Relaxed surfaces of TiAs2 (I4/mcm)

Miller indices refer to the conventional cell with roughly a = 6.0 Å, c = 5.5 Å. A slab's termination, or an adsorbate's site, needn't be the most stable one. Unless it was free, the lattice is the bulk crystal's, which may come from another functional.

A (101) slab (16 As and 8 Ti atoms), relaxed in r2SCAN:
24
Lattice="5.1077 0 0 -1.6329 4.8396 0 0 0 30.0912" pbc="T T F"
As 2.679 3.302 7.118
As 0.892 1.73 7.579
Ti -0.239 4.032 8.454
As 2.22 4.79 9.037
Ti 2.355 2.201 9.708
As -0.213 2.626 10.446
As 1.431 0.114 11.257
Ti 3.958 0.764 12.01
As 2.45 2.985 12.302
As 0.529 2.213 13.596
Ti -0.99 4.382 13.956
As 3.178 0.322 14.474
As 3.144 2.472 15.618
Ti 0.572 3.253 16.135
As 0.686 0.582 16.495
As 2.239 4.65 17.789
Ti 2.364 2.031 18.081
As -0.216 2.681 18.834
As 1.428 0.169 19.645
Ti 3.967 0.594 20.384
As 2.47 2.845 21.055
Ti -0.179 3.602 21.637
As 0.324 1.065 22.512
As 2.011 4.333 22.973

A (112) slab (20 As and 10 Ti atoms), relaxed in r2SCAN:
30
Lattice="5.1077 0 0 0 8.4257 0 0 0 25.6032" pbc="T T F"
As 1.541 2.106 7.031
As 4.509 5.084 7.753
As 4.509 7.554 7.753
Ti 1.986 4.34 8.108
Ti 1.986 8.298 8.108
As 3.65 2.106 8.329
As 2.341 6.319 9.705
As 1.353 0.894 10.384
As 1.353 3.318 10.384
Ti 3.942 4.229 10.36
Ti 3.942 8.41 10.36
As 0.385 6.319 11.1
As 4.108 2.106 12.034
Ti 0.608 0.035 12.802
Ti 0.608 4.178 12.802
As 3.161 5.093 12.802
As 3.161 7.546 12.802
As 2.215 2.106 13.569
As 0.83 6.319 14.503
As 4.97 0.894 15.22
As 4.97 3.318 15.22
Ti 2.381 4.229 15.243
Ti 2.381 8.41 15.243
As 3.982 6.319 15.898
As 2.673 2.106 17.274
Ti 4.336 4.34 17.495
Ti 4.336 8.298 17.495
As 1.814 5.084 17.85
As 1.814 7.554 17.85
As 4.782 2.106 18.572
